Relaxed structures from a DFT study of these cases:
- the reaction O-H* + Ru(EtCp)2 → O-Ru(EtCp)* + EtCpH (Ru(EtCp)2 = bis(ethylcyclopentadienyl)ruthenium) at a full inhibitor layer of (dimethylamino)trimethylsilane (bound by SiMe3(NMe2) + H* → SiC3H9* + C2H7N; 3.4 per nm²), less one molecule per cell, on amorphous TiO2 with 4.1 OH per nm²
- bis(ethylcyclopentadienyl)ruthenium adsorbed on a full inhibitor layer of (dimethylamino)trimethylsilane (bound by SiMe3(NMe2) + H* → SiC3H9* + C2H7N; 3.4 per nm²), less one molecule per cell, on amorphous TiO2 with 4.1 OH per nm²
- the reaction O-[C3H9Si]* + Ru(EtCp)2 → O-Ru(EtCp)* + [C3H9Si]EtCp (Ru(EtCp)2 = bis(ethylcyclopentadienyl)ruthenium) at a full inhibitor layer of (dimethylamino)trimethylsilane (bound by SiMe3(NMe2) + H* → SiC3H9* + C2H7N; 3.4 per nm²), less one molecule per cell, on amorphous TiO2 with 4.1 OH per nm²
- the reaction O-[C3H9Si]* + Ru(EtCp)2 → O-Ru(EtCp)* + [C3H9Si]EtCp (Ru(EtCp)2 = bis(ethylcyclopentadienyl)ruthenium) at a full inhibitor layer of (dimethylamino)trimethylsilane (bound by SiMe3(NMe2) + H* → SiC3H9* + C2H7N; 3.4 per nm²) on amorphous TiO2 with 4.1 OH per nm²
- bis(ethylcyclopentadienyl)ruthenium adsorbed on a full inhibitor layer of (dimethylamino)trimethylsilane (bound by SiMe3(NMe2) + H* → SiC3H9* + C2H7N; 3.4 per nm²) on amorphous TiO2 with 4.1 OH per nm²

They can include metastable forms and reference structures, such as a clean host or a free molecule. Learned potentials proposed many of the starting structures, and made any amorphous part.

A slab (C12H38O75Si4Ti36), relaxed in r2SCAN+rVV10 with the first 47 atoms held:
165
Lattice="13 0 0 -6.5 11.2583 0 0 0 30" pbc="T T F"
O 7.145 3.862 6
O -3.152 5.491 6.403
O 4.19 3.112 6.476
O 3.922 0.177 6.751
Ti 8.773 4.061 6.781
O -2.293 8.465 6.923
O 9.6 2.466 7.042
Ti 5.65 3.967 7.07
Ti -2.344 6.75 7.475
Ti 3.905 1.723 7.724
O 5.365 5.664 7.66
Ti -2.189 10.043 7.885
O -0.652 6.258 7.987
Ti 9.406 1.253 8.396
O 8.118 4.448 8.43
O 4.618 8.38 8.356
O 4.009 11.092 8.418
O 5.609 2.754 8.466
O 7.615 0.843 8.588
O 2.293 1.978 8.579
O -0.467 9.516 8.633
O -3.709 9.711 8.83
Ti 5.281 6.845 9.042
O 4.681 0.531 9.054
O -3.212 6.684 9.059
O 7.301 7.459 9.077
O 1.489 4.777 9.332
O 6.505 10.214 9.357
Ti 4.756 9.804 9.48
Ti 6.247 1.338 9.596
Ti 8.244 5.801 9.605
Ti 0.101 5.889 9.558
Ti -5.105 9.102 9.731
O 9.809 2.031 9.945
O 3.756 6.204 9.909
Ti 1.299 1.832 10.098
Ti 0.307 9.35 10.187
O 2.165 9.78 10.227
O -0.526 1.768 10.281
O 6.402 5.481 10.282
O 0.693 7.411 10.531
Ti 2.87 4.807 10.566
O -1.097 5.112 10.661
O 4.293 3.589 10.766
O 5.373 8.192 10.752
O -0.17 11.157 10.923
O 1.778 0.325 10.963
O 6.781 2.581 11.079
Ti 10.978 1.406 11.202
O 8.902 5.041 11.151
O -1.379 8.964 11.244
O 1.808 3.075 11.345
O 4.432 10.679 11.286
Ti 5.803 4.251 11.446
O -4.349 8.801 11.434
Ti -2.455 4.943 11.836
Ti 2.688 10.109 11.956
O 8.878 0.71 12.077
O 10.749 3.06 12.105
O 1.913 5.517 12.084
Ti 1.483 7.287 12.307
Ti 5.062 7.484 12.334
Ti -2.767 8.585 12.332
O 4.622 5.582 12.398
O 3.11 8.082 12.363
O 0.931 9.361 12.432
O -2.434 6.755 12.546
Ti 7.57 1.819 12.633
Ti 2.141 0.029 12.705
Ti -0.697 10.486 12.652
O -2.662 10.669 12.715
O 6.803 6.958 12.917
O 11.837 1.168 13.123
Ti 1.778 3.321 13.2
O 6.222 3.92 13.352
O 6.409 0.706 13.509
O 5.393 8.872 13.535
O -5.652 10.28 13.522
O 2.058 1.581 13.602
O 8.48 2.819 13.815
O -2.278 4.721 13.794
Ti -1.547 2.969 13.901
O 0.175 3.627 13.945
O 0.523 6.932 13.927
O -1.257 9.113 13.892
Ti 5.377 10.754 13.905
H 0.234 6.012 14.04
Ti 7.31 8.321 13.952
O 3.45 10.438 13.959
O -3.813 8.138 14.065
O 3.178 3.972 14.172
Ti 4.705 4.876 14.175
Ti -2.983 6.406 14.428
Ti 7.561 3.984 14.945
O 4.422 6.511 14.901
O 8.47 5.521 15.021
Ti -0.481 8.319 15.286
O 1.256 9.037 15.386
H 4.306 1.644 15.465
O 10.819 2.434 15.497
O -1.665 6.815 15.52
Ti 2.742 9.973 15.611
O 5.76 11.015 15.612
O 6.782 8.003 15.664
O 5.744 4.263 15.78
H -4.041 10.692 15.855
H 1.233 2.128 16.183
Ti 5.118 7.571 16.219
H 5.793 1.181 16.303
C 4.822 1.666 16.43
O 8.092 3.076 16.431
O 9.004 0.261 16.547
O 3.937 8.91 16.464
H 2.596 4.081 16.564
Ti 9.516 1.996 16.696
O -1.048 9.143 16.787
H -4.629 9.322 16.806
C -4.58 10.408 16.762
Si 0.271 0.002 16.934
C 0.62 1.821 17.034
H -0.284 2.428 17.04
Si 4.979 3.414 17.045
H 4.239 1.054 17.122
C 3.309 4.173 17.381
H -3.966 10.749 17.603
H -1.472 5.082 17.744
H 3.41 5.223 17.658
O 5.326 6.734 17.814
H 1.189 2.034 17.943
H 6.109 6.223 18.043
H 0.666 6.969 18.084
H 2.888 3.653 18.248
O 10.175 2.363 18.325
H 1.674 8.41 18.257
H 7.028 3.743 18.42
H -0.113 4.187 18.428
Si -0.739 9.006 18.405
H 5.737 9.566 18.444
C 5.878 10.648 18.447
H 0.402 11.193 18.547
C 5.974 3.554 18.617
C 0.768 7.918 18.621
H 4.895 11.114 18.554
C -1.074 4.645 18.665
H -2.505 7.308 18.7
H 5.216 0.077 19.06
H -3.1 8.906 19.149
C -0.398 10.7 19.106
H 5.92 2.613 19.172
C -2.238 8.237 19.208
H 5.579 4.341 19.265
H 8.826 5.022 19.32
H 6.465 10.899 19.335
Si 10.728 3.451 19.448
H -0.885 5.469 19.359
H 0.931 7.672 19.674
C 9.277 4.417 20.111
H -0.088 10.631 20.152
H -2.061 8.009 20.262
H -0.594 1.913 20.405
H 8.501 3.769 20.522
C 11.559 2.477 20.8
H 9.603 5.101 20.899
H 10.869 1.765 21.257
H -1.067 3.137 21.587

A slab (C26H56O75RuSi4Ti36), relaxed in r2SCAN+rVV10 with the first 47 atoms held:
198
Lattice="13 0 0 -6.5 11.2583 0 0 0 32.5" pbc="T T F"
O 7.145 3.862 6
O -3.152 5.491 6.403
O 4.19 3.112 6.476
O 3.922 0.177 6.751
Ti 8.773 4.061 6.781
O -2.293 8.465 6.923
O 9.6 2.466 7.042
Ti 5.65 3.967 7.07
Ti -2.344 6.75 7.476
Ti 3.905 1.723 7.724
O 5.365 5.664 7.66
Ti -2.189 10.043 7.885
O -0.652 6.258 7.987
Ti 9.406 1.253 8.396
O 8.118 4.448 8.43
O 4.618 8.38 8.356
O 4.009 11.092 8.418
O 5.609 2.754 8.466
O 7.615 0.843 8.588
O 2.293 1.978 8.579
O -0.467 9.516 8.633
O -3.709 9.711 8.83
Ti 5.281 6.845 9.042
O 4.681 0.531 9.054
O -3.212 6.684 9.059
O 7.301 7.459 9.077
O 1.489 4.777 9.332
O 6.505 10.214 9.358
Ti 4.756 9.804 9.48
Ti 6.247 1.338 9.596
Ti 8.244 5.801 9.605
Ti 0.101 5.889 9.558
Ti -5.105 9.102 9.731
O 9.809 2.031 9.945
O 3.756 6.204 9.909
Ti 1.299 1.832 10.098
Ti 0.307 9.35 10.187
O 2.165 9.78 10.227
O -0.526 1.768 10.281
O 6.402 5.481 10.282
O 0.693 7.411 10.531
Ti 2.87 4.807 10.566
O -1.097 5.112 10.661
O 4.293 3.589 10.766
O 5.373 8.192 10.752
O -0.17 11.157 10.923
O 1.778 0.325 10.963
O 6.786 2.578 11.083
O 8.91 5.041 11.149
Ti 10.975 1.427 11.214
O -1.377 8.962 11.23
O 1.807 3.076 11.341
O 4.436 10.688 11.298
Ti 5.81 4.241 11.445
O -4.347 8.788 11.429
Ti -2.449 4.932 11.843
Ti 2.678 10.127 11.953
O 8.861 0.725 12.078
O 10.737 3.062 12.133
O 1.912 5.509 12.092
Ti 1.473 7.284 12.308
Ti 5.042 7.466 12.322
Ti -2.758 8.574 12.321
O 4.627 5.562 12.407
O 3.102 8.069 12.354
O 0.93 9.367 12.438
O -2.427 6.747 12.548
Ti -0.699 10.499 12.64
Ti 2.138 0.027 12.695
Ti 7.571 1.848 12.666
O -2.662 10.673 12.699
O 6.801 6.94 12.892
O 11.803 1.176 13.149
Ti 1.774 3.338 13.197
O 6.242 3.887 13.355
O -5.697 10.263 13.433
O 6.411 0.71 13.51
O 2.04 1.585 13.578
O 5.371 8.828 13.55
O -2.271 4.727 13.816
O 8.51 2.796 13.875
O 0.502 6.953 13.923
Ti 7.309 8.309 13.902
O -1.266 9.109 13.863
O 3.436 10.401 13.911
Ti 5.366 10.734 13.851
Ti -1.558 2.968 13.974
O 0.177 3.621 13.957
H 0.22 6.033 14.05
O -3.815 8.13 14.045
O 3.197 3.955 14.172
Ti 4.732 4.849 14.176
Ti -2.982 6.403 14.435
O 4.45 6.485 14.913
Ti 7.603 3.971 15.012
O 8.487 5.536 15.05
H 4.325 1.681 15.347
Ti -0.536 8.358 15.296
H 2.581 0.01 15.411
O -1.676 6.846 15.547
O 1.203 9.023 15.461
O 10.917 2.506 15.619
O 6.819 8.026 15.639
Ti 2.714 9.957 15.557
O 5.782 11.002 15.557
O 5.773 4.253 15.803
H -4.255 9.585 15.865
H 5.807 1.192 16.172
H 1.011 2.276 16.167
Ti 5.146 7.605 16.173
C -4.348 10.621 16.176
C 4.828 1.66 16.318
O 8.987 0.272 16.394
O 3.943 8.934 16.435
O 8.135 3.124 16.501
H 2.652 4.188 16.554
O -1.226 9.257 16.72
Si -6.028 11.2 16.715
Ti 9.55 1.976 16.801
H 4.25 1.01 16.972
Si 4.989 3.369 17.02
H -3.702 10.737 17.049
C 0.656 1.755 17.059
H -0.272 2.229 17.366
C 3.35 4.18 17.39
H -1.298 3.984 17.472
H 3.511 5.204 17.731
H -1.205 5.706 17.739
H 1.406 1.903 17.843
O 5.391 6.777 17.779
H -3.946 8.503 17.835
H 6.224 6.312 17.923
H -3.025 7.029 18.092
H 6.46 9.208 18.142
H 2.878 3.632 18.211
C -1.038 4.738 18.216
H 7.751 0.329 18.311
H 8.887 4.768 18.338
Si -1.591 9.053 18.309
C 6.456 10.293 18.261
H 0.032 4.646 18.422
C -3.162 8.051 18.446
H 3.267 9.797 18.361
O 9.93 2.03 18.49
H 6.877 2.812 18.561
C 5.921 3.327 18.634
H 0.803 8.665 18.637
H 5.463 10.602 18.593
H 5.358 0.189 18.894
H -0.072 7.161 18.896
H 6.101 4.321 19.05
H -2.873 11.109 18.963
C -0.096 8.234 19.083
H -5.829 10.531 19.057
C 2.759 10.224 19.211
C -1.883 10.696 19.17
C 1.669 11.143 19.2
H 5.285 2.792 19.349
H -0.401 1.633 19.386
C 9.085 4.695 19.41
H -3.53 8.009 19.475
H 8.562 3.806 19.761
Si -2.075 4.566 19.757
H 8.655 5.574 19.898
H -0.034 8.387 20.163
Ru 9.85 0.816 20.29
C 11.978 1.733 20.263
H -1.815 10.541 20.252
C 7.754 0.161 20.527
H -1.93 6.927 20.586
C 3.031 9.947 20.58
H 6.94 0.805 20.821
C -1.555 3.046 20.789
H 3.797 9.278 20.947
C -1.658 5.947 20.976
C 11.823 0.729 21.225
H -0.593 5.972 21.221
H 5.815 11.026 21.24
H -0.738 3.486 21.4
C 2.096 10.666 21.404
C 10.379 2.474 21.715
H -2.211 5.804 21.908
H 9.049 4.128 21.993
C 10.825 1.193 22.145
C 9.445 3.286 22.563
H 0.999 8.507 22.678
H -0.181 9.816 22.668
H 8.58 2.671 22.833
C 1.876 10.487 22.869
H 10.493 0.667 23.028
C 0.753 9.475 23.118
H 8.12 0.187 23.331
H 2.795 10.134 23.345
H -1.988 4.378 23.613
C 10.12 3.792 23.842
H 0.587 9.334 24.187
H 9.443 4.423 24.423
H 10.43 2.957 24.473

A slab (C16H38O75RuSi3Ti36), relaxed in r2SCAN+rVV10 with the first 47 atoms held:
169
Lattice="13 0 0 -6.5 11.2583 0 0 0 32.5" pbc="T T F"
O 7.145 3.862 6
O -3.152 5.491 6.403
O 4.19 3.112 6.476
O 3.922 0.177 6.751
Ti 8.773 4.061 6.781
O -2.293 8.465 6.923
O 9.6 2.466 7.042
Ti 5.65 3.967 7.07
Ti -2.344 6.75 7.476
Ti 3.905 1.723 7.724
O 5.365 5.664 7.66
Ti -2.189 10.043 7.885
O -0.652 6.258 7.987
Ti 9.406 1.253 8.396
O 8.118 4.448 8.43
O 4.618 8.38 8.356
O 4.009 11.092 8.418
O 5.609 2.754 8.466
O 7.615 0.843 8.588
O 2.293 1.978 8.579
O -0.467 9.516 8.633
O -3.709 9.711 8.83
Ti 5.281 6.845 9.042
O 4.681 0.531 9.054
O -3.212 6.684 9.059
O 7.301 7.459 9.077
O 1.489 4.777 9.332
O 6.505 10.214 9.358
Ti 4.756 9.804 9.48
Ti 6.247 1.338 9.596
Ti 8.244 5.801 9.605
Ti 0.101 5.889 9.558
Ti -5.105 9.102 9.731
O 9.809 2.031 9.945
O 3.756 6.204 9.909
Ti 1.299 1.832 10.098
Ti 0.307 9.35 10.187
O 2.165 9.78 10.227
O -0.526 1.768 10.281
O 6.402 5.481 10.282
O 0.693 7.411 10.531
Ti 2.87 4.807 10.566
O -1.097 5.112 10.661
O 4.293 3.589 10.766
O 5.373 8.192 10.752
O -0.17 11.157 10.923
O 1.778 0.325 10.963
O 6.792 2.57 11.087
O 8.881 5.021 11.146
Ti 10.977 1.413 11.204
O 1.814 3.085 11.325
O -1.366 8.975 11.255
O 4.42 10.687 11.293
Ti 5.818 4.235 11.434
O -4.364 8.801 11.442
Ti -2.469 4.929 11.814
Ti 2.676 10.138 11.965
O 8.839 0.724 12.102
O 10.726 3.056 12.099
O 1.936 5.504 12.102
Ti 1.492 7.294 12.304
Ti 5.072 7.477 12.338
Ti -2.774 8.598 12.322
O 4.668 5.565 12.416
O 3.114 8.076 12.368
O 0.936 9.358 12.449
O -2.455 6.76 12.5
Ti 2.148 0.073 12.706
Ti 7.55 1.855 12.702
Ti -0.7 10.483 12.653
O -2.662 10.674 12.707
O 6.836 7.001 12.857
O 11.811 1.178 13.134
Ti 1.804 3.399 13.176
O 6.281 3.87 13.336
O 6.378 0.723 13.51
O -5.681 10.328 13.47
O 2.055 1.642 13.562
O 5.392 8.866 13.558
O -2.319 4.717 13.759
Ti -1.505 2.993 13.896
O 0.197 3.708 13.899
O 0.519 6.939 13.915
Ti 7.353 8.381 13.861
O -1.245 9.133 13.93
Ti 5.343 10.762 13.919
O 8.502 2.719 13.986
H 0.236 6.016 14.019
O -3.77 8.186 14.044
O 3.425 10.41 13.968
O 3.211 3.987 14.188
Ti 4.768 4.832 14.182
Ti -2.992 6.41 14.365
O 8.422 5.609 14.913
O 4.55 6.479 14.891
Ti 7.617 4.016 14.993
Ti -0.528 8.266 15.314
O 11.004 2.556 15.543
O -1.644 6.731 15.453
O 1.198 8.974 15.489
H 2.521 0.443 15.594
O 6.905 8.129 15.606
Ti 2.681 9.927 15.623
O 5.773 11.104 15.607
O 5.805 4.196 15.79
H 4.84 1.343 15.875
H -4.246 9.967 15.874
Ti 5.243 7.644 16.115
O 8.844 0.401 16.233
C -4.374 10.963 16.294
O 4.007 8.919 16.354
H 0.562 2.594 16.469
Ti 9.548 2.085 16.58
O 8.247 3.369 16.552
H 2.762 3.647 16.616
Si 0.394 0.135 16.831
H 6.334 1.25 16.811
C 5.298 1.603 16.834
O -1.223 8.87 16.896
H -4.266 8.022 17.056
Si 5.191 3.429 17.178
H -3.744 11.009 17.188
C 0.38 1.929 17.314
C 3.435 4.006 17.393
H 3.394 5.097 17.416
H -3.556 6.432 17.369
H 4.775 1.036 17.609
O 5.496 6.851 17.736
H -0.558 2.22 17.788
C -3.673 7.442 17.765
H 6.385 6.522 17.919
H 1.844 8.343 17.889
H 1.186 2.079 18.038
O 9.974 1.743 18.239
H -0.728 6.117 18.236
Si -2.028 8.219 18.197
H 6.44 9.316 18.172
C 6.417 10.396 18.326
Ru 2.631 11.151 18.252
H 3.06 3.65 18.357
C 1.961 9.121 18.625
H 0.004 10.186 18.56
H 7.19 3.709 18.666
C 6.112 3.848 18.743
H -4.251 7.366 18.693
H 5.416 10.682 18.661
C -0.96 6.896 18.968
C 0.982 10.08 19.002
H -2.346 10.582 18.964
H 5.889 4.858 19.087
H -5.88 10.63 19.132
H 4.088 8.881 19.248
H -0.022 7.292 19.361
C 3.15 9.403 19.364
C -2.352 9.598 19.438
H 5.74 3.169 19.517
H -1.49 6.414 19.794
H -3.332 9.467 19.904
H 6.582 1.176 19.977
C 1.541 10.926 20.034
H -1.606 9.613 20.235
C 2.887 10.49 20.261
H 8.822 2.304 20.398
C 7.31 0.787 20.695
H 3.598 10.933 20.941
C 8.205 1.909 21.206
H 6.722 0.366 21.522
H 7.604 2.721 21.616
H 8.868 1.555 21.999
